Relaxed structures: P212121 BeO2H2(101) on R-3c Al2O3(0001)

1 cell of BeO2H2(101) on 2 of Al2O3(0001), with [010] along [1-210]; the film is strained by +4.0% and −0.3% in the plane and −0.5% along its normal. The learned potential PET-MAD placed the film on the substrate, for up to three pairs of terminations. DFT then relaxed up to 6 Å on each side of the interface, with the rest of the substrate held and the rest of the film rigid, and the same atoms of each slab alone.

The interface (32 Al, 20 Be, 40 H and 88 O atoms), relaxed in r2SCAN+rVV10:
180
Lattice="4.7491 0 0 0 8.2256 0 0 0 50.4" pbc="T T F"
Al 0.001 2.742 7.072
Al 2.375 6.855 7.072
O 3.249 0.062 7.264
O 0.804 1.268 7.265
O 3.071 2.781 7.264
O 0.875 4.175 7.264
O 3.178 5.381 7.265
O 0.697 6.894 7.264
Al 2.375 1.37 8.147
Al 0 5.483 8.147
Al 0 0 8.411
Al 2.375 4.112 8.411
O 1.637 0.089 9.411
O 3.853 1.371 9.412
O 1.634 2.649 9.411
O 4.012 4.202 9.411
O 1.478 5.484 9.412
O 4.009 6.762 9.411
Al 0 2.741 10.286
Al 2.375 6.854 10.286
Al 2.374 1.371 10.743
Al 0 5.484 10.743
O 0.727 1.482 11.588
O 3.295 2.742 11.588
O 0.727 4.001 11.588
O 3.102 5.595 11.588
O 0.92 6.855 11.588
O 3.102 8.114 11.588
Al 0 0 12.426
Al 2.375 4.113 12.426
Al 0 2.742 12.909
Al 2.375 6.855 12.909
O 1.454 0 13.747
O 4.022 1.26 13.747
O 1.647 2.853 13.747
O 3.829 4.113 13.747
O 1.647 5.372 13.747
O 4.022 6.966 13.747
Al 2.375 1.371 14.585
Al 0 5.484 14.585
Al 0 0 15.068
Al 2.375 4.113 15.068
O 3.102 0.111 15.906
O 0.92 1.371 15.906
O 3.102 2.631 15.906
O 0.727 4.224 15.906
O 3.295 5.484 15.906
O 0.727 6.743 15.906
Al 0 2.742 16.744
Al 2.375 6.855 16.744
Al 2.375 1.371 17.226
Al 0 5.484 17.226
O 4.022 1.482 18.065
O 1.454 2.742 18.065
O 4.022 4.001 18.065
O 1.647 5.595 18.065
O 3.829 6.855 18.065
O 1.647 8.114 18.065
Al 2.383 4.138 18.941
Al 4.734 8.203 18.923
Al 0.003 2.741 19.298
Al 2.373 6.864 19.405
O 3.282 0.027 20.225
O 3.102 5.365 20.22
O 0.716 6.97 20.214
O 0.715 1.368 20.32
O 3.197 2.821 20.317
O 0.876 4.061 20.29
Al 2.383 1.34 21.312
Al 4.742 5.519 21.279
Al 4.733 8.197 21.55
Al 2.388 4.15 21.59
Al 0.008 2.733 21.981
O 1.568 0.083 22.354
O 3.883 1.311 22.442
O 1.676 2.706 22.404
O 3.976 4.211 22.407
O 1.504 5.466 22.367
O 4.013 6.799 22.359
Al 2.365 6.867 22.859
H 2.99 1.528 24.425
H 4.379 5.255 24.588
O 2.397 7.085 24.602
H 2.117 7.997 24.78
O 2.613 1.439 25.328
H 2.55 4.214 25.381
O 4.181 5.33 25.54
Be 1.45 2.409 25.665
O 1.669 3.906 25.651
Be 3.141 6.551 25.885
Be 0.787 5.03 26.424
H 0.262 7.494 26.378
Be 3.64 1.035 26.582
O 0.244 1.971 26.596
O 4.086 7.715 26.578
O 1.827 6.234 26.79
H 0.1 2.773 27.146
H 1.777 1.184 27.75
H 1.836 6.366 27.754
O 0.295 4.446 27.893
O 2.719 1.269 27.958
H 4.098 4.5 28.109
H 4.18 7.535 28.34
H 2.51 3.061 28.561
O 2.571 3.842 29.139
Be 1.191 4.708 29.251
O 4.104 7.673 29.31
O 1.648 6.265 29.422
Be 3.097 0.745 29.504
H 2.599 6.456 29.535
H 0.212 1.695 30.129
Be 0.724 7.397 30.147
O 4.008 1.881 30.238
O 1.724 0.478 30.339
Be 3.563 3.443 30.403
O 0.184 4.322 30.508
H 0.12 5.088 31.104
H 1.789 0.617 31.308
H 1.699 3.598 31.498
O 0.282 6.887 31.634
O 2.647 3.631 31.737
H 4.085 6.906 31.873
H 4.168 1.681 32.06
H 2.506 5.446 32.265
O 2.571 6.216 32.858
O 4.104 1.821 33.028
Be 1.191 7.082 32.97
O 1.648 0.413 33.14
Be 3.097 3.12 33.223
H 2.599 0.605 33.254
H 0.212 4.07 33.848
Be 0.724 1.546 33.866
O 4.008 4.255 33.956
O 1.724 2.852 34.058
Be 3.563 5.817 34.121
O 0.184 6.696 34.227
H 0.12 7.462 34.823
H 1.789 2.991 35.027
H 1.699 5.972 35.217
O 0.282 1.036 35.353
O 2.647 6.006 35.456
H 4.085 1.054 35.592
H 4.168 4.056 35.778
H 2.506 7.82 35.984
O 2.571 0.365 36.576
Be 1.191 1.231 36.688
O 4.104 4.196 36.747
O 1.648 2.788 36.859
Be 3.097 5.494 36.942
H 2.599 2.979 36.972
Be 0.724 3.92 37.584
H 0.212 6.444 37.566
O 4.008 6.629 37.675
O 1.724 5.226 37.777
Be 3.563 8.191 37.84
O 0.184 0.845 37.945
H 0.109 1.635 38.508
H 1.784 5.402 38.737
H 1.714 0.134 38.956
O 0.278 3.42 39.077
O 2.654 0.203 39.19
H 4.087 3.56 39.252
H 4.187 6.489 39.557
H 2.337 1.943 39.884
O 2.482 2.745 40.421
Be 1.143 3.702 40.466
O 1.629 5.241 40.526
O 4.109 6.661 40.51
H 2.564 5.424 40.715
Be 3.102 7.935 40.68
Be 3.747 2.407 41.296
O 3.98 0.888 41.412
Be 0.717 6.319 41.378
O 1.722 7.666 41.546
H 0.148 0.605 41.561
O 0.088 3.402 41.658
H 0.079 4.233 42.249
H 1.911 7.733 42.485
O 0.347 5.675 42.766
H 4.348 6 43.263

The strained slab of P212121 BeO2H2(101) alone (20 Be, 40 H and 40 O atoms), relaxed in r2SCAN+rVV10:
100
Lattice="4.7491 0 0 0 8.2256 0 0 0 33.6" pbc="T T F"
H 1.989 6.905 7.077
O 2.736 7.243 7.571
H 4.294 5.203 7.852
H 2.452 0.469 8.096
O 2.473 1.302 8.68
H 2.537 4.104 8.789
O 4.108 5.264 8.794
O 1.621 3.812 8.944
Be 1.379 2.295 9.045
Be 3.097 6.609 8.964
H 0.2 7.5 9.635
Be 0.734 4.99 9.665
O 1.742 6.267 9.835
O 4.012 7.685 9.818
Be 3.53 1.001 9.872
O 0.114 1.959 9.919
H 4.721 2.762 10.457
H 1.824 6.433 10.791
H 1.718 1.14 11.094
O 0.285 4.5 11.154
O 2.66 1.283 11.265
H 4.092 4.558 11.39
H 4.161 7.528 11.6
H 2.492 3.075 11.84
O 2.575 3.873 12.393
Be 1.194 4.74 12.505
O 4.107 7.704 12.563
O 1.652 6.296 12.675
Be 3.101 0.777 12.758
H 2.603 6.488 12.789
H 0.215 1.727 13.383
Be 0.728 7.429 13.4
O 4.011 1.912 13.491
O 1.727 0.509 13.593
Be 3.566 3.474 13.656
O 0.188 4.354 13.761
H 0.124 5.119 14.358
H 1.793 0.649 14.562
H 1.703 3.63 14.751
O 0.285 6.919 14.888
O 2.651 3.663 14.991
H 4.088 6.938 15.127
H 4.171 1.713 15.313
H 2.51 5.478 15.519
O 2.575 6.248 16.111
Be 1.194 7.114 16.223
O 4.107 1.853 16.282
O 1.652 0.445 16.393
H 2.603 0.636 16.507
Be 3.101 3.151 16.476
Be 0.728 1.578 17.119
H 0.215 4.101 17.101
O 4.011 4.287 17.21
O 1.727 2.884 17.311
Be 3.566 5.849 17.375
O 0.188 6.728 17.48
H 0.124 7.494 18.076
H 1.793 3.023 18.28
H 1.703 6.004 18.47
O 0.285 1.068 18.606
O 2.651 6.037 18.709
H 4.088 1.086 18.845
H 4.171 4.087 19.032
H 2.51 7.852 19.237
O 2.575 0.396 19.83
Be 1.194 1.262 19.942
O 4.107 4.227 20
O 1.652 2.819 20.112
H 2.603 3.011 20.226
Be 3.101 5.526 20.195
Be 0.728 3.952 20.838
H 0.215 6.476 20.82
O 4.011 6.661 20.928
O 1.727 5.258 21.03
Be 3.566 8.223 21.093
O 0.188 0.877 21.198
H 0.112 1.667 21.761
H 1.788 5.434 21.991
H 1.718 0.166 22.21
O 0.282 3.452 22.33
O 2.658 0.235 22.444
H 4.091 3.591 22.505
H 4.191 6.52 22.811
H 2.341 1.974 23.138
O 2.485 2.777 23.674
Be 1.147 3.733 23.719
O 1.633 5.273 23.779
O 4.113 6.693 23.764
Be 3.105 7.966 23.933
H 2.567 5.456 23.968
Be 3.751 2.438 24.55
Be 0.721 6.35 24.631
O 3.984 0.919 24.666
H 0.151 0.636 24.814
O 1.726 7.698 24.8
O 0.091 3.434 24.912
H 0.082 4.265 25.503
H 1.915 7.765 25.739
O 0.351 5.706 26.019
H 4.352 6.032 26.517
